Relaxed structures: SrAu4ZnIn

One point defect at a time was put into SrAu4ZnIn: In vacancy; Au-on-In antisite; O interstitial. The perfect cell has 28 atoms. Its lattice was held, and the atoms relaxed.

SrAu4ZnIn (I-4m2), relaxed in r2SCAN:
{"group": "I-4m2", "cell": {"a": 7.16, "c": 5.523}, "sites": [["Au", "8g", 0.1959, 0.1959, 0.5], ["In", "2d", 0, 0.5, 0.75], ["Sr", "2a", 0, 0, 0], ["Zn", "2c", 0, 0.5, 0.25]]}

SrAu4ZnIn (I-4m2), relaxed in r2SCAN+D4:
{"group": "I-4m2", "cell": {"a": 7.131, "c": 5.499}, "sites": [["Au", "8g", 0.1961, 0.1961, 0.5], ["In", "2d", 0, 0.5, 0.75], ["Sr", "2a", 0, 0, 0], ["Zn", "2c", 0, 0.5, 0.25]]}

A neutral In vacancy in SrAu4ZnIn (I-4m2), 28-atom cell, relaxed in r2SCAN:
{"group": "I-42m", "cell": {"a": 10.125, "c": 11.046}, "sites": [["Au", "16j", 0.053, 0.2486, 0.3768], ["Au", "16j", 0.0562, 0.2506, 0.8768], ["In", "2a", 0, 0, 0], ["In", "4d", 0, 0.5, 0.25], ["Sr", "8i", 0.2488, 0.2488, 0.1266], ["Zn", "4c", 0, 0.5, 0], ["Zn", "4e", 0, 0, 0.3288]]}

A neutral In vacancy in SrAu4ZnIn (I-4m2), 28-atom cell, relaxed in PBEsol:
{"group": "I-42m", "cell": {"a": 10.04, "c": 10.924}, "sites": [["Au", "16j", 0.0533, 0.2477, 0.3772], ["Au", "16j", 0.0549, 0.2499, 0.8754], ["In", "2a", 0, 0, 0], ["In", "4d", 0, 0.5, 0.25], ["Sr", "8i", 0.2496, 0.2496, 0.1257], ["Zn", "4c", 0, 0.5, 0], ["Zn", "4e", 0, 0, 0.3022]]}

A neutral In vacancy in SrAu4ZnIn (I-4m2), 28-atom cell, relaxed in r2SCAN+D4:
{"group": "I-42m", "cell": {"a": 10.084, "c": 10.998}, "sites": [["Au", "16j", 0.0529, 0.2483, 0.377], ["Au", "16j", 0.0555, 0.2502, 0.8762], ["In", "2a", 0, 0, 0], ["In", "4d", 0, 0.5, 0.25], ["Sr", "8i", 0.249, 0.249, 0.1262], ["Zn", "4c", 0, 0.5, 0], ["Zn", "4e", 0, 0, 0.3208]]}

A neutral Au-on-In antisite in SrAu4ZnIn (I-4m2), 28-atom cell, relaxed in r2SCAN:
{"group": "I-42m", "cell": {"a": 10.125, "c": 11.046}, "sites": [["Au", "2b", 0, 0, 0.5], ["Au", "16j", 0.0525, 0.2484, 0.8748], ["Au", "16j", 0.0559, 0.2515, 0.3749], ["In", "2a", 0, 0, 0], ["In", "4d", 0, 0.5, 0.25], ["Sr", "8i", 0.2474, 0.2474, 0.6241], ["Zn", "4c", 0, 0.5, 0], ["Zn", "4e", 0, 0, 0.262]]}

A neutral Au-on-In antisite in SrAu4ZnIn (I-4m2), 28-atom cell, relaxed in PBEsol:
{"group": "I-42m", "cell": {"a": 10.04, "c": 10.924}, "sites": [["Au", "2b", 0, 0, 0.5], ["Au", "16j", 0.0528, 0.2488, 0.8747], ["Au", "16j", 0.0553, 0.251, 0.3755], ["In", "2a", 0, 0, 0], ["In", "4d", 0, 0.5, 0.25], ["Sr", "8i", 0.2478, 0.2478, 0.6244], ["Zn", "4c", 0, 0.5, 0], ["Zn", "4e", 0, 0, 0.2606]]}

A neutral Au-on-In antisite in SrAu4ZnIn (I-4m2), 28-atom cell, relaxed in r2SCAN+D4:
{"group": "I-42m", "cell": {"a": 10.084, "c": 10.998}, "sites": [["Au", "2b", 0, 0, 0.5], ["Au", "16j", 0.0523, 0.2484, 0.8748], ["Au", "16j", 0.0557, 0.2515, 0.375], ["In", "2a", 0, 0, 0], ["In", "4d", 0, 0.5, 0.25], ["Sr", "8i", 0.2474, 0.2474, 0.6241], ["Zn", "4c", 0, 0.5, 0], ["Zn", "4e", 0, 0, 0.2614]]}

A neutral O interstitial in SrAu4ZnIn (I-4m2), 28-atom cell, relaxed in r2SCAN:
29
Lattice="0 -7.1597 -5.5231 -7.1597 0 5.5231 -7.1597 0 -5.5231" pbc="T T T"
Au -8.588 -5.924 -8.387
Au -5.802 -5.711 -8.382
Zn -10.74 -6.772 -6.998
In -7.235 -3.624 -6.988
Zn -3.581 -7.119 -6.939
Au -4.988 -5.165 -5.652
Au -2.173 -5.166 -5.652
Au -9.322 -5.02 -5.545
Au -5.112 -2.42 -5.26
Zn -7.099 -3.838 -4.235
Au -8.282 -1.561 -3.064
Au -5.731 -5.924 -2.864
Au -8.517 -5.71 -2.859
Sr -3.58 -3.706 -2.77
Sr -10.74 -3.483 -2.674
Au -5.574 -1.329 -2.665
In -7.085 -3.624 -1.465
O -10.739 -1.526 -1.353
Au -4.963 -2.238 -0.06
Au -2.196 -2.238 -0.06
Sr -14.237 -0.103 -0.113
Sr -7.242 -0.103 -0.113
Au -4.997 -5.019 -0.022
Au -9.206 -2.421 0.264
Zn -7.219 -3.838 1.288
In -10.74 -0.032 1.327
In -3.58 -0.152 1.361
Au -6.038 -1.561 2.459
Au -8.746 -1.328 2.859

A neutral O interstitial in SrAu4ZnIn (I-4m2), 28-atom cell, relaxed in PBEsol:
29
Lattice="0 -7.099 -5.4622 -7.099 0 5.4622 -7.099 0 -5.4622" pbc="T T T"
Au -8.501 -5.841 -8.286
Au -5.74 -5.702 -8.269
Zn -10.648 -6.687 -6.911
In -7.146 -3.599 -6.898
Au -4.943 -5.116 -5.569
Au -2.158 -5.118 -5.57
Au -9.237 -4.971 -5.47
Au -5.026 -2.379 -5.252
Zn -7.05 -3.752 -4.17
Au -8.273 -1.52 -2.981
Au -5.697 -5.841 -2.822
Au -8.458 -5.702 -2.808
Sr -3.55 -3.662 -2.743
Sr -10.649 -3.523 -2.688
Au -5.574 -1.361 -2.663
O -10.645 -1.512 -1.488
In -7.053 -3.6 -1.436
Zn -3.551 -0.011 -1.401
Au -4.927 -2.218 -0.061
Au -2.173 -2.218 -0.061
Sr -14.128 -0.103 -0.086
Sr -7.17 -0.103 -0.087
Au -4.961 -4.972 -0.008
Au -9.169 -2.382 0.211
Zn -7.146 -3.753 1.292
In -10.649 -0.057 1.307
In -3.55 -0.154 1.358
Au -5.926 -1.52 2.482
Au -8.625 -1.36 2.799

A neutral O interstitial in SrAu4ZnIn (I-4m2), 28-atom cell, relaxed in r2SCAN+D4:
29
Lattice="0 -7.1308 -5.499 -7.1308 0 5.499 -7.1308 0 -5.499" pbc="T T T"
Au -8.549 -5.885 -8.346
Au -5.771 -5.702 -8.34
Zn -10.697 -6.736 -6.964
In -7.195 -3.613 -6.953
Zn -3.566 -7.106 -6.91
Au -4.968 -5.141 -5.62
Au -2.163 -5.142 -5.62
Au -9.281 -5.002 -5.518
Au -5.08 -2.399 -5.256
Zn -7.08 -3.802 -4.21
Au -8.273 -1.544 -3.028
Au -5.713 -5.884 -2.847
Au -8.491 -5.702 -2.841
Sr -3.565 -3.686 -2.761
Sr -10.696 -3.498 -2.683
Au -5.568 -1.341 -2.658
In -7.067 -3.613 -1.454
O -10.693 -1.519 -1.417
Au -4.946 -2.231 -0.056
Au -2.185 -2.231 -0.056
Sr -14.187 -0.104 -0.101
Sr -7.206 -0.103 -0.101
Au -4.981 -5.002 -0.019
Au -9.181 -2.4 0.244
Zn -7.181 -3.801 1.289
In -10.697 -0.045 1.319
In -3.565 -0.151 1.359
Au -5.989 -1.544 2.472
Au -8.694 -1.341 2.841
